Relaxed point defects in SeMg2F2 (I41/amd)

Each is one defect in a periodic cell, named by the atoms that it adds and removes. Nearby atoms may have rearranged, and its site needn't be the most stable one. Unless it was free, the lattice is the bulk crystal's, which may come from another functional.

One F vacancy (F35Mg36Se18, charge +1), relaxed in r2SCAN:
89
Lattice="12.2262 0 0 0 12.2262 0 6.1131 6.1131 10.8088" pbc="T T T"
Se 4.096 4.044 0.032
Se 8.128 4.046 0.034
Se 4.094 8.178 0.036
Se 8.13 8.174 0.032
Se 4.091 12.224 0.003
Se 8.135 12.224 0
Mg 2.03 12.224 1.448
Mg 10.192 12.224 1.449
Mg 2.019 4.065 1.476
Mg 6.112 4.082 1.549
Mg 10.203 4.065 1.478
Mg 6.113 8.141 1.55
Mg 2.016 8.156 1.476
Mg 10.202 8.156 1.477
Mg 6.114 12.225 1.51
F 2.016 2.039 1.916
F 10.212 2.039 1.915
F 2.03 6.11 1.928
F 10.199 6.11 1.93
F 2.016 10.183 1.914
F 10.213 10.183 1.915
F 6.117 2.042 1.986
F 6.114 6.112 2.002
F 6.115 10.182 1.987
F 2.04 4.069 3.425
F 10.177 4.069 3.426
F 2.039 8.152 3.424
F 10.177 8.152 3.425
F 2.043 12.225 3.411
F 10.174 12.224 3.412
F 6.111 4.068 3.498
F 6.112 8.155 3.498
F 6.112 12.226 3.48
Mg 10.188 6.111 3.896
Mg 14.261 6.111 3.895
Mg 6.114 10.184 3.939
Mg 10.195 10.188 3.864
Mg 14.254 10.189 3.864
Mg 6.113 14.267 3.938
Mg 10.195 14.26 3.865
Mg 14.253 14.26 3.866
Mg 6.112 6.111 3.964
Se 12.224 10.158 5.345
Se 12.223 14.293 5.346
Se 4.055 6.114 5.406
Se 8.168 6.113 5.407
Se 12.225 6.111 5.379
Se 4.038 10.168 5.398
Se 8.187 10.17 5.4
Se 4.038 14.282 5.399
Se 8.186 14.283 5.4
Mg 12.223 12.226 6.734
Mg 4.238 12.226 6.759
Mg 8 12.226 6.764
Mg 4.062 4.092 6.9
Mg 8.161 4.092 6.901
Mg 12.225 4.083 6.88
Mg 4.063 8.135 6.901
Mg 8.161 8.135 6.901
Mg 12.225 8.141 6.878
F 6.112 8.161 7.347
F 6.118 12.225 7.299
F 6.112 16.296 7.347
F 10.194 8.148 7.354
F 14.257 8.15 7.353
F 10.193 16.309 7.355
F 14.257 16.308 7.353
F 10.647 12.23 7.799
F 13.794 12.229 7.803
F 8.109 12.222 8.716
F 16.342 12.222 8.71
F 12.225 8.148 8.841
F 12.225 16.294 8.843
F 8.158 8.154 8.853
F 16.291 8.154 8.853
F 8.158 16.289 8.854
F 16.291 16.288 8.852
Mg 6.111 8.142 9.301
Mg 10.199 8.138 9.31
Mg 14.251 8.139 9.309
Mg 6.112 12.224 9.282
Mg 6.111 16.303 9.3
Mg 10.199 16.309 9.311
Mg 14.251 16.308 9.31
Mg 9.866 12.226 9.52
Mg 14.587 12.225 9.517
Se 6.11 6.11 10.776
Se 6.109 10.203 10.761
Se 6.109 14.244 10.76

One F vacancy (F35Mg36Se18, charge -1), relaxed in r2SCAN:
89
Lattice="12.2262 0 0 0 12.2262 0 6.1131 6.1131 10.8088" pbc="T T T"
Se 4.052 4.093 0.029
Se 8.175 4.093 0.03
Se 12.226 4.073 0.008
Se 4.05 8.125 0.03
Se 8.177 8.126 0.028
Se 12.226 8.15 0.008
Mg 2.028 4.078 1.509
Mg 6.114 4.083 1.466
Mg 10.2 4.077 1.509
Mg 2.029 8.146 1.509
Mg 6.113 8.136 1.464
Mg 10.199 8.146 1.51
Mg 2.044 12.226 1.481
Mg 6.115 12.224 1.458
Mg 10.181 12.226 1.48
F 6.115 2.032 1.934
F 6.115 10.188 1.933
F 2.032 2.035 1.957
F 10.202 2.035 1.955
F 2.009 6.113 1.99
F 6.115 6.109 1.954
F 10.227 6.112 1.991
F 2.035 10.19 1.957
F 10.2 10.189 1.955
F 6.107 4.077 3.431
F 6.108 8.145 3.429
F 2.069 12.226 3.434
F 6.108 12.223 3.416
F 10.147 12.225 3.433
F 2.033 4.078 3.466
F 10.182 4.077 3.466
F 2.033 8.148 3.467
F 10.182 8.148 3.467
Mg 6.111 6.111 3.907
Mg 10.204 6.112 3.947
Mg 14.244 6.113 3.947
Mg 6.112 10.18 3.886
Mg 10.178 10.196 3.913
Mg 14.264 10.196 3.915
Mg 6.111 14.269 3.887
Mg 10.181 14.256 3.913
Mg 14.262 14.256 3.916
Se 4.077 6.114 5.417
Se 8.143 6.114 5.418
Se 4.091 10.184 5.386
Se 8.128 10.186 5.39
Se 12.22 10.222 5.356
Se 12.219 14.23 5.36
Se 4.09 14.266 5.385
Se 8.131 14.267 5.387
Se 12.224 6.113 5.467
Mg 12.224 4.006 6.896
Mg 4.068 4.062 6.894
Mg 8.155 4.062 6.895
Mg 4.069 8.165 6.897
Mg 8.155 8.164 6.899
Mg 12.225 8.223 6.895
Mg 4.094 12.225 6.897
Mg 8.132 12.226 6.9
Mg 12.23 12.225 7.013
F 6.111 12.227 7.349
F 10.087 12.229 7.279
F 14.366 12.227 7.272
F 6.112 8.161 7.366
F 10.184 8.178 7.37
F 14.268 8.178 7.368
F 6.111 16.299 7.362
F 10.182 16.278 7.368
F 14.267 16.275 7.366
F 8.147 8.151 8.856
F 12.226 8.153 8.859
F 16.303 8.151 8.855
F 8.128 12.221 8.861
F 16.32 12.222 8.859
F 8.146 16.291 8.853
F 12.224 16.291 8.859
F 16.303 16.291 8.852
Mg 10.322 12.221 9.241
Mg 14.136 12.221 9.239
Mg 6.112 8.155 9.324
Mg 10.2 8.185 9.332
Mg 14.252 8.185 9.331
Mg 6.112 12.224 9.318
Mg 6.111 16.292 9.32
Mg 10.199 16.259 9.33
Mg 14.251 16.258 9.328
Se 6.113 6.11 10.804
Se 10.185 6.109 10.783
Se 14.27 6.107 10.78

One Se vacancy (F36Mg36Se17, charge +2), loosely relaxed in r2SCAN:
89
Lattice="12.2262 0 0 0 12.2262 0 6.1131 6.1131 10.8088" pbc="T T T"
Se 12.233 4.021 0.034
Se 12.23 8.213 0.032
Mg 2.058 4.085 1.501
Mg 6.116 4.067 1.457
Mg 10.176 4.084 1.502
Mg 2.057 8.146 1.504
Mg 10.172 8.145 1.504
Mg 6.114 8.156 1.454
Mg 6.113 12.225 1.456
Mg 2.369 12.224 1.765
Mg 9.859 12.224 1.765
F 6.116 2.015 1.916
F 6.117 6.111 1.896
F 6.113 10.208 1.917
F 1.989 1.927 2.005
F 10.244 1.926 2.007
F 2.019 6.113 1.952
F 10.218 6.112 1.953
F 1.996 10.292 2.006
F 10.242 10.294 2.005
F 2.012 4.049 3.434
F 10.207 4.049 3.436
F 6.108 4.067 3.404
F 2.015 8.175 3.438
F 6.11 8.157 3.402
F 10.205 8.175 3.438
F 6.108 12.224 3.408
F 2.059 12.223 3.629
F 10.161 12.223 3.631
Mg 6.114 6.112 3.852
Mg 10.216 6.113 3.91
Mg 14.236 6.113 3.909
Mg 6.111 10.178 3.894
Mg 6.112 14.272 3.893
Mg 10.216 10.148 4.01
Mg 14.239 10.148 4.011
Mg 10.218 14.303 4.009
Mg 14.235 14.303 4.007
Se 4.073 6.108 5.322
Se 8.154 6.113 5.318
Se 12.225 6.112 5.403
Se 4.088 10.201 5.406
Se 8.134 10.205 5.403
Se 4.091 14.246 5.4
Se 8.134 14.248 5.403
Se 12.227 10.182 5.487
Se 12.23 14.265 5.482
Mg 4.037 4.102 6.794
Mg 8.192 4.101 6.795
Mg 4.036 8.119 6.795
Mg 8.192 8.122 6.791
Mg 12.229 4.101 6.897
Mg 12.226 8.119 6.895
Mg 4.067 12.226 6.911
Mg 8.161 12.226 6.91
Mg 12.227 12.225 6.953
F 6.116 8.174 7.173
F 6.112 16.277 7.174
F 10.164 8.132 7.365
F 14.29 8.13 7.369
F 6.114 12.23 7.396
F 10.182 12.227 7.403
F 14.272 12.229 7.402
F 10.164 16.321 7.368
F 14.291 16.324 7.369
F 8.047 8.099 8.797
F 16.413 8.096 8.797
F 8.042 16.347 8.797
F 16.409 16.349 8.799
F 12.226 8.122 8.851
F 8.13 12.225 8.887
F 12.227 12.223 8.908
F 16.324 12.225 8.887
F 12.228 16.321 8.854
Mg 6.116 8.479 9.038
Mg 6.113 15.97 9.039
Mg 10.191 8.165 9.3
Mg 14.255 8.161 9.303
Mg 6.114 12.229 9.349
Mg 10.183 12.227 9.35
Mg 14.272 12.226 9.349
Mg 10.2 16.282 9.301
Mg 14.26 16.281 9.303
Se 10.125 6.103 10.772
Se 14.323 6.104 10.771
Se 10.164 10.166 10.808
Se 14.289 10.165 10.804
Se 10.165 14.286 10.805
Se 14.293 14.287 10.803

One Se vacancy (F36Mg36Se17, charge -2), relaxed in r2SCAN:
89
Lattice="12.2262 0 0 0 12.2262 0 6.1131 6.1131 10.8088" pbc="T T T"
Se 4.077 4.072 0.001
Se 4.076 8.147 0.011
Se 3.921 12.215 0.166
Se 8.302 12.22 0.164
Mg 1.957 4.053 1.426
Mg 10.261 4.055 1.431
Mg 1.953 8.174 1.428
Mg 10.27 8.175 1.432
Mg 6.118 4.067 1.492
Mg 6.122 8.153 1.496
Mg 1.492 12.243 1.51
Mg 6.113 12.223 1.491
Mg 10.707 12.245 1.52
F 1.998 2.085 1.925
F 10.211 2.09 1.933
F 1.914 6.114 1.888
F 10.304 6.114 1.889
F 1.942 10.146 1.926
F 10.261 10.143 1.933
F 6.117 2.044 1.975
F 6.129 6.11 1.964
F 6.122 10.176 1.981
F 2.019 4.101 3.401
F 10.209 4.105 3.406
F 2.029 8.131 3.4
F 10.202 8.127 3.405
F 6.112 4.077 3.452
F 6.116 8.144 3.455
F 2.121 12.227 3.456
F 6.109 12.224 3.467
F 10.095 12.227 3.467
Mg 6.119 6.11 3.928
Mg 10.214 6.115 3.861
Mg 14.246 6.114 3.858
Mg 6.115 10.191 3.941
Mg 10.205 10.23 3.871
Mg 14.245 10.231 3.864
Mg 10.205 14.229 3.871
Mg 14.24 14.226 3.864
Mg 6.112 14.259 3.936
Se 4.054 6.114 5.378
Se 8.182 6.111 5.376
Se 12.233 6.121 5.403
Se 4.048 10.159 5.404
Se 8.177 10.158 5.406
Se 12.227 10.168 5.425
Se 4.045 14.289 5.396
Se 8.175 14.291 5.398
Se 12.224 14.296 5.426
Mg 4.119 4.091 6.931
Mg 8.116 4.092 6.932
Mg 12.229 4.102 6.945
Mg 4.118 8.13 6.941
Mg 8.114 8.127 6.94
Mg 12.229 8.137 6.948
Mg 4.079 12.229 6.867
Mg 8.146 12.227 6.867
Mg 12.225 12.233 6.874
F 6.115 8.227 7.349
F 6.112 12.228 7.337
F 10.192 12.232 7.35
F 14.258 12.234 7.348
F 6.116 16.206 7.335
F 10.217 8.142 7.404
F 14.246 8.149 7.405
F 10.22 16.327 7.398
F 14.242 16.322 7.397
F 8.159 12.217 8.828
F 12.226 12.235 8.838
F 16.291 12.223 8.826
F 12.23 8.019 8.917
F 8.199 8.104 8.879
F 16.261 8.053 8.878
F 8.204 16.315 8.87
F 12.231 16.41 8.917
F 16.259 16.361 8.869
Mg 6.129 7.599 9.297
Mg 6.112 12.217 9.313
Mg 10.183 12.225 9.31
Mg 14.268 12.23 9.307
Mg 6.132 16.81 9.285
Mg 10.168 8.067 9.378
Mg 14.29 8.062 9.377
Mg 10.17 16.368 9.372
Mg 14.292 16.376 9.37
Se 6.106 10.025 10.642
Se 6.111 14.404 10.64
Se 14.264 10.184 10.797
Se 14.271 14.267 10.807

One Se vacancy (F36Mg36Se17, charge +1, atomic moments summing to 0.2 μB), relaxed in r2SCAN:
89
Lattice="12.2262 0 0 0 12.2262 0 6.1131 6.1131 10.8088" pbc="T T T"
Se 4.024 12.223 0.069
Se 8.214 12.224 0.068
Mg 2.004 4.076 1.461
Mg 6.114 4.068 1.479
Mg 10.224 4.076 1.462
Mg 2.005 8.148 1.462
Mg 10.223 8.148 1.463
Mg 6.114 8.154 1.479
Mg 6.116 12.224 1.524
Mg 2.022 12.225 1.552
Mg 10.21 12.225 1.556
F 1.87 1.981 1.937
F 10.363 1.982 1.94
F 1.98 6.111 1.932
F 6.115 6.111 1.934
F 10.254 6.111 1.934
F 1.871 10.243 1.938
F 10.362 10.242 1.94
F 6.114 2.025 1.954
F 6.114 10.197 1.957
F 2.034 4.057 3.406
F 6.11 4.076 3.433
F 10.186 4.057 3.407
F 6.11 8.146 3.433
F 2.034 8.166 3.407
F 10.188 8.166 3.408
F 2.034 12.226 3.484
F 6.111 12.225 3.471
F 10.186 12.226 3.488
Mg 6.112 6.111 3.896
Mg 10.199 6.112 3.898
Mg 14.253 6.112 3.897
Mg 6.112 10.177 3.925
Mg 10.21 10.174 3.929
Mg 14.247 10.174 3.927
Mg 6.112 14.272 3.922
Mg 10.21 14.277 3.929
Mg 14.244 14.277 3.926
Se 4.066 6.111 5.375
Se 8.158 6.112 5.37
Se 12.227 6.114 5.402
Se 4.067 10.181 5.41
Se 8.155 10.182 5.403
Se 12.23 10.177 5.436
Se 4.07 14.267 5.404
Se 8.156 14.271 5.399
Se 12.231 14.27 5.432
Mg 4.062 4.096 6.878
Mg 8.166 4.095 6.877
Mg 12.228 4.087 6.909
Mg 4.061 8.13 6.875
Mg 8.165 8.129 6.875
Mg 12.227 8.138 6.907
Mg 4.067 12.225 6.881
Mg 8.161 12.224 6.878
Mg 12.228 12.226 6.909
F 6.112 8.152 7.316
F 6.114 12.227 7.333
F 6.113 16.304 7.319
F 10.172 8.151 7.396
F 14.282 8.153 7.398
F 10.193 12.228 7.37
F 14.263 12.229 7.37
F 10.173 16.305 7.399
F 14.282 16.304 7.399
F 8.141 12.226 8.846
F 16.313 12.225 8.849
F 8.096 7.977 8.863
F 16.357 7.975 8.864
F 12.227 8.085 8.871
F 12.228 12.225 8.871
F 12.228 16.358 8.873
F 8.096 16.467 8.866
F 16.357 16.469 8.867
Mg 6.113 8.128 9.248
Mg 10.191 8.116 9.341
Mg 14.263 8.114 9.343
Mg 6.114 12.223 9.28
Mg 10.184 12.225 9.323
Mg 14.271 12.225 9.324
Mg 6.114 16.316 9.25
Mg 10.192 16.334 9.344
Mg 14.263 16.334 9.345
Se 6.111 10.128 10.736
Se 6.113 14.313 10.732
Se 10.172 10.173 10.807
Se 14.28 10.175 10.807
Se 10.176 14.274 10.804
Se 14.284 14.278 10.802

One Se vacancy (F36Mg36Se17, charge -1, atomic moments summing to 0.3 μB), loosely relaxed in r2SCAN:
89
Lattice="12.2262 0 0 0 12.2262 0 6.1131 6.1131 10.8088" pbc="T T T"
Se 4.069 4.069 0.004
Se 3.954 12.215 0.168
Se 8.276 12.218 0.165
Mg 1.955 4.061 1.425
Mg 10.267 4.062 1.427
Mg 1.958 8.165 1.425
Mg 10.27 8.165 1.427
Mg 1.584 12.229 1.447
Mg 6.115 4.069 1.492
Mg 6.116 8.153 1.493
Mg 6.112 12.223 1.512
Mg 10.633 12.23 1.454
F 1.88 2.064 1.921
F 10.336 2.066 1.924
F 1.905 6.113 1.896
F 10.32 6.113 1.899
F 1.87 10.164 1.919
F 10.349 10.162 1.923
F 6.119 2.041 1.976
F 6.12 6.111 1.962
F 6.116 10.18 1.98
F 2.037 4.089 3.393
F 10.188 4.091 3.396
F 2.04 8.14 3.391
F 10.186 8.137 3.394
F 2.049 12.227 3.418
F 10.169 12.227 3.423
F 6.114 4.079 3.453
F 6.115 8.143 3.453
F 6.111 12.225 3.477
Mg 6.115 6.111 3.931
Mg 10.203 6.114 3.872
Mg 14.257 6.114 3.869
Mg 6.113 10.186 3.942
Mg 10.202 10.216 3.871
Mg 14.252 10.217 3.867
Mg 10.2 14.24 3.871
Mg 14.251 14.239 3.869
Mg 6.113 14.263 3.938
Se 4.055 6.115 5.401
Se 8.177 6.112 5.394
Se 12.231 6.118 5.405
Se 4.053 10.167 5.406
Se 8.17 10.17 5.403
Se 12.228 10.167 5.41
Se 4.057 14.283 5.406
Se 8.171 14.283 5.402
Se 12.224 14.288 5.405
Mg 4.105 4.091 6.931
Mg 8.128 4.089 6.931
Mg 12.229 4.089 6.932
Mg 4.105 8.138 6.936
Mg 8.127 8.137 6.936
Mg 12.229 8.144 6.934
Mg 4.074 12.223 6.864
Mg 8.15 12.223 6.864
Mg 12.226 12.227 6.872
F 6.112 12.227 7.328
F 6.115 8.165 7.385
F 10.205 8.156 7.413
F 14.255 8.158 7.412
F 10.194 12.23 7.352
F 14.258 12.231 7.351
F 6.115 16.284 7.382
F 10.206 16.304 7.409
F 14.253 16.304 7.408
F 8.156 12.223 8.826
F 12.226 12.226 8.84
F 16.295 12.224 8.826
F 8.179 7.986 8.884
F 12.229 8.012 8.906
F 16.278 7.973 8.883
F 8.181 16.445 8.879
F 12.229 16.425 8.907
F 16.278 16.455 8.88
Mg 6.112 12.219 9.293
Mg 10.184 12.221 9.313
Mg 14.267 12.223 9.311
Mg 6.118 7.692 9.354
Mg 10.177 8.066 9.38
Mg 14.281 8.064 9.379
Mg 10.177 16.376 9.377
Mg 14.281 16.38 9.375
Mg 6.119 16.743 9.352
Se 6.107 10.059 10.641
Se 6.114 14.381 10.634
Se 14.269 10.185 10.803
Se 10.189 14.26 10.805
Se 14.273 14.268 10.798

One Mg vacancy (F36Mg35Se18, charge -2), relaxed in r2SCAN:
89
Lattice="12.2262 0 0 0 12.2262 0 6.1131 6.1131 10.8088" pbc="T T T"
Se 12.229 4.047 0.043
Se 12.228 8.178 0.045
Se 0.002 12.228 0.006
Mg 6.118 4.083 1.416
Mg 6.114 8.142 1.414
Mg 6.114 12.227 1.439
Mg 2.043 4.059 1.521
Mg 10.188 4.058 1.523
Mg 2.042 8.168 1.523
Mg 10.186 8.168 1.523
Mg 2.051 12.227 1.514
Mg 10.178 12.227 1.515
F 6.117 2.034 1.905
F 6.116 6.112 1.905
F 6.116 10.193 1.902
F 2.047 2.037 1.989
F 10.187 2.037 1.991
F 2.035 6.113 1.975
F 10.202 6.113 1.977
F 2.048 10.19 1.99
F 10.185 10.19 1.99
F 6.112 4.086 3.382
F 6.111 8.139 3.38
F 2.076 12.228 3.446
F 6.112 12.227 3.387
F 10.145 12.227 3.447
F 2.046 4.095 3.471
F 10.171 4.094 3.472
F 2.047 8.131 3.472
F 10.171 8.131 3.472
Mg 6.112 6.113 3.863
Mg 10.211 6.113 3.94
Mg 14.24 6.113 3.938
Mg 6.114 10.179 3.863
Mg 6.114 14.273 3.867
Mg 10.248 10.209 3.98
Mg 14.201 10.209 3.979
Mg 10.249 14.244 3.982
Mg 14.199 14.245 3.979
Se 4.095 6.114 5.396
Se 8.128 6.115 5.396
Se 4.105 10.199 5.368
Se 8.118 10.199 5.373
Se 4.102 14.257 5.372
Se 8.118 14.257 5.376
Se 12.227 6.113 5.464
Se 12.229 10.326 5.451
Se 12.229 14.129 5.457
Mg 12.226 3.966 6.82
Mg 12.227 8.262 6.82
Mg 4.076 4.051 6.87
Mg 8.147 4.052 6.869
Mg 4.077 8.178 6.868
Mg 8.148 8.18 6.868
Mg 4.12 12.226 6.945
Mg 8.104 12.226 6.95
F 10.159 8.163 7.342
F 14.295 8.163 7.342
F 10.157 16.293 7.341
F 14.294 16.292 7.342
F 6.113 8.158 7.357
F 6.109 12.224 7.363
F 9.946 12.219 7.397
F 14.505 12.221 7.392
F 6.111 16.302 7.358
F 8.138 8.15 8.836
F 16.314 8.149 8.837
F 12.227 8.166 8.807
F 8.137 16.3 8.837
F 12.225 16.283 8.807
F 16.313 16.298 8.838
F 8.029 12.229 8.94
F 16.415 12.229 8.94
F 12.232 12.226 9.142
Mg 10.339 12.225 9.222
Mg 14.128 12.226 9.221
Mg 6.113 8.158 9.319
Mg 10.202 8.175 9.29
Mg 14.251 8.174 9.29
Mg 6.112 16.294 9.32
Mg 10.2 16.275 9.289
Mg 14.25 16.276 9.291
Mg 6.11 12.227 9.373
Se 10.175 6.113 10.765
Se 14.28 6.112 10.768
Se 10.151 10.192 10.801
Se 14.308 10.191 10.799
Se 10.149 14.258 10.8
Se 14.306 14.259 10.799

One Mg vacancy (F36Mg35Se18, charge -1, atomic moments summing to 0.6 μB), loosely relaxed in r2SCAN:
89
Lattice="12.2262 0 0 0 12.2262 0 6.1131 6.1131 10.8088" pbc="T T T"
Se 4.042 4.096 0.014
Se 8.189 4.101 0.011
Se 4.039 8.127 0.008
Se 8.19 8.132 0.012
Se 12.23 8.177 0.05
Se 0.001 12.225 0.001
Se 12.227 4.051 0.05
Mg 6.116 4.088 1.423
Mg 6.112 8.137 1.42
Mg 6.113 12.227 1.426
Mg 2.035 4.071 1.529
Mg 10.193 4.072 1.53
Mg 2.037 8.154 1.529
Mg 10.192 8.154 1.531
Mg 2.069 12.226 1.46
Mg 10.161 12.226 1.461
F 6.115 2.034 1.9
F 6.114 6.112 1.921
F 6.114 10.192 1.897
F 2.055 2.036 1.972
F 10.177 2.037 1.973
F 2.034 6.112 2.024
F 10.199 6.112 2.027
F 2.055 10.189 1.971
F 10.176 10.19 1.972
F 6.112 4.083 3.395
F 6.112 8.143 3.391
F 2.101 12.226 3.408
F 6.112 12.227 3.38
F 10.12 12.227 3.41
F 10.259 4.057 3.501
F 14.187 4.056 3.5
F 10.261 8.169 3.502
F 14.187 8.169 3.499
Mg 6.113 6.114 3.874
Mg 6.117 10.181 3.853
Mg 10.196 10.239 3.937
Mg 14.255 10.238 3.936
Mg 10.196 14.214 3.939
Mg 14.253 14.213 3.937
Mg 6.113 14.271 3.856
Mg 10.24 6.113 3.976
Mg 14.212 6.113 3.972
Se 4.065 6.114 5.398
Se 8.158 6.116 5.394
Se 4.104 10.199 5.36
Se 8.123 10.201 5.362
Se 12.225 10.468 5.396
Se 12.228 13.989 5.395
Se 4.1 14.255 5.364
Se 8.12 14.254 5.369
Se 12.23 6.117 5.547
Mg 12.226 3.898 6.894
Mg 4.079 4.046 6.867
Mg 8.145 4.046 6.868
Mg 4.08 8.186 6.866
Mg 8.146 8.185 6.866
Mg 12.227 8.334 6.891
Mg 4.12 12.225 6.95
Mg 8.106 12.223 6.953
F 10.195 8.259 7.336
F 14.258 8.26 7.338
F 10.194 16.198 7.336
F 14.259 16.197 7.338
F 6.112 8.166 7.351
F 6.111 12.223 7.361
F 9.963 12.219 7.387
F 14.489 12.22 7.384
F 6.112 16.291 7.354
F 8.151 8.153 8.825
F 12.226 8.227 8.843
F 16.3 8.152 8.825
F 12.226 16.224 8.845
F 8.15 16.296 8.827
F 16.3 16.296 8.827
F 8.042 12.228 8.932
F 16.407 12.229 8.932
F 12.229 12.226 9.094
Mg 10.329 12.226 9.23
Mg 14.131 12.228 9.229
Mg 6.113 8.16 9.314
Mg 10.188 8.203 9.305
Mg 14.265 8.203 9.308
Mg 10.187 16.247 9.306
Mg 14.265 16.244 9.308
Mg 6.112 16.292 9.317
Mg 6.112 12.227 9.371
Se 10.184 6.104 10.74
Se 14.272 6.108 10.737

One interstitial F atom (F37Mg36Se18, charge +1), relaxed in r2SCAN:
91
Lattice="12.2262 0 0 0 12.2262 0 6.1131 6.1131 10.8088" pbc="T T T"
Se 8.114 8.424 0.036
F 7.712 5.151 0.118
Se 8.162 0.255 0.405
Se 8.157 2.707 0.419
Mg 6.246 4.442 1.26
Mg 2.073 4.062 1.396
Mg 2.02 8.183 1.421
Mg 2.042 12.258 1.424
Mg 10.291 3.906 1.547
Mg 10.174 8.145 1.475
Mg 6.038 8.316 1.505
Mg 10.427 12.201 1.67
Mg 5.849 12.273 1.661
F 2.031 6.119 1.84
F 2.046 2.051 1.885
F 10.082 6.012 1.879
F 6.078 6.321 1.899
F 2.029 10.218 1.896
F 10.272 10.207 2.007
F 5.965 10.284 1.999
F 5.635 1.927 2.07
F 10.599 1.949 2.134
F 6.281 4.173 3.212
F 2.018 4.083 3.352
F 10.116 8.103 3.41
F 2.022 8.165 3.372
F 2.029 12.257 3.383
F 10.099 4.023 3.463
F 6.136 8.25 3.467
F 6.134 12.229 3.577
F 10.172 12.19 3.585
Mg 10.1 6.056 3.845
Mg 14.246 6.116 3.796
Mg 6.156 6.191 3.845
Mg 14.251 10.209 3.855
Mg 14.274 14.29 3.861
Mg 6.046 14.411 3.904
Mg 10.154 10.143 3.966
Mg 6.104 10.256 3.986
Mg 10.218 14.225 4.056
Se 4.087 6.092 5.235
Se 12.186 6.087 5.236
Se 8.125 6.117 5.391
Se 12.231 10.239 5.375
Se 4.021 10.265 5.397
Se 4.029 14.299 5.444
Se 8.093 14.279 5.394
Se 8.137 10.209 5.451
Se 12.295 14.288 5.456
Mg 4.145 8.13 6.685
Mg 12.152 8.116 6.692
Mg 4.069 4.155 6.843
Mg 12.197 4.157 6.84
Mg 8.122 4.08 6.86
Mg 8.151 8.151 6.853
Mg 12.193 12.248 6.917
Mg 8.081 12.264 6.9
F 14.26 8.066 7.041
Mg 3.997 12.26 6.962
F 14.253 4.285 7.296
F 6.11 8.153 7.288
F 10.187 8.153 7.294
F 6.065 16.337 7.345
F 10.191 16.331 7.328
F 6.015 12.256 7.403
F 10.158 12.269 7.351
F 14.219 12.242 7.451
F 12.303 7.973 8.659
F 16.229 7.979 8.652
F 8.146 8.146 8.804
F 8.123 16.294 8.809
F 12.268 16.476 8.816
F 16.23 16.482 8.828
Mg 14.267 7.958 8.915
F 8.096 12.249 8.856
F 12.19 12.31 8.878
F 16.186 12.203 8.963
Mg 6.114 8.122 9.234
Mg 10.195 8.146 9.243
Mg 14.248 16.418 9.22
Mg 6.055 12.238 9.34
Mg 10.117 12.267 9.294
Mg 6.098 16.312 9.288
Mg 10.147 16.321 9.269
Mg 14.16 12.39 9.419
Se 6.11 6.12 10.749
Se 10.17 6.124 10.717
Se 6.081 10.15 10.737
Se 10.257 10.195 10.716
Se 10.175 14.308 10.761
Se 18.291 14.284 10.784

One interstitial F atom (F37Mg36Se18, charge -1), relaxed in r2SCAN:
91
Lattice="12.2262 0 0 0 12.2262 0 6.1131 6.1131 10.8088" pbc="T T T"
Mg 2.038 4.073 1.458
Mg 6.11 4.072 1.462
Mg 10.19 4.073 1.463
Mg 2.037 8.171 1.471
Mg 6.119 8.223 1.479
Mg 10.182 8.224 1.481
Mg 6.124 12.143 1.481
Mg 10.178 12.142 1.483
Mg 2.036 12.202 1.473
F 2.04 2.036 1.927
F 6.104 2.039 1.917
F 10.204 2.038 1.918
F 2.04 6.111 1.927
F 6.098 6.111 1.918
F 10.212 6.111 1.92
F 5.79 10.183 1.927
F 10.514 10.183 1.93
F 2.038 10.186 1.957
F 8.149 10.23 2.839
F 2.033 4.074 3.415
F 6.121 4.075 3.417
F 10.174 4.075 3.417
F 2.03 8.139 3.43
F 6.257 8.129 3.421
F 10.035 8.128 3.423
F 2.031 12.234 3.431
F 6.231 12.248 3.424
F 10.064 12.25 3.425
Mg 6.472 10.191 3.83
Mg 9.823 10.191 3.831
Mg 6.133 6.13 3.872
Mg 10.166 6.13 3.873
Mg 14.263 6.116 3.885
Mg 14.262 10.187 3.936
Mg 6.132 14.246 3.871
Mg 10.17 14.246 3.872
Mg 14.264 14.258 3.885
Se 4.198 10.185 5.302
Se 12.1 10.186 5.3
Se 4.083 6.113 5.36
Se 8.151 6.082 5.382
Se 12.216 6.113 5.36
Se 4.083 14.265 5.362
Se 8.153 14.293 5.379
Se 12.219 14.264 5.363
Se 8.147 10.178 5.797
Mg 4.097 8.177 6.84
Mg 12.206 8.177 6.839
Mg 4.096 12.198 6.838
Mg 12.207 12.198 6.837
Mg 4.083 4.076 6.852
Mg 8.15 4.073 6.878
Mg 12.217 4.076 6.854
Mg 8.151 8.043 6.962
Mg 8.151 12.328 6.957
F 14.266 8.174 7.301
F 14.265 12.207 7.298
F 6.112 16.303 7.342
F 10.187 16.306 7.344
F 14.263 16.305 7.318
F 6.105 8.008 7.378
F 10.197 8.009 7.378
F 6.105 12.368 7.374
F 10.197 12.363 7.372
F 12.243 8.18 8.811
F 16.285 8.181 8.811
F 12.243 12.192 8.809
F 16.286 12.19 8.809
F 8.149 16.296 8.833
F 12.227 16.296 8.813
F 16.299 16.297 8.811
F 8.151 8.101 8.903
F 8.151 12.267 8.899
Mg 6.098 8.137 9.316
Mg 10.204 8.136 9.316
Mg 14.264 8.16 9.267
Mg 6.099 12.233 9.311
Mg 10.203 12.232 9.31
Mg 14.265 12.219 9.264
Mg 6.107 16.297 9.302
Mg 10.192 16.299 9.304
Mg 14.264 16.3 9.279
Se 6.107 6.109 10.789
Se 10.193 6.109 10.791
Se 14.265 6.116 10.755
Se 6.111 10.186 10.784
Se 10.189 10.185 10.782
Se 14.265 10.19 10.783
Se 6.109 14.26 10.787
Se 10.191 14.261 10.786
Se 14.264 14.261 10.759
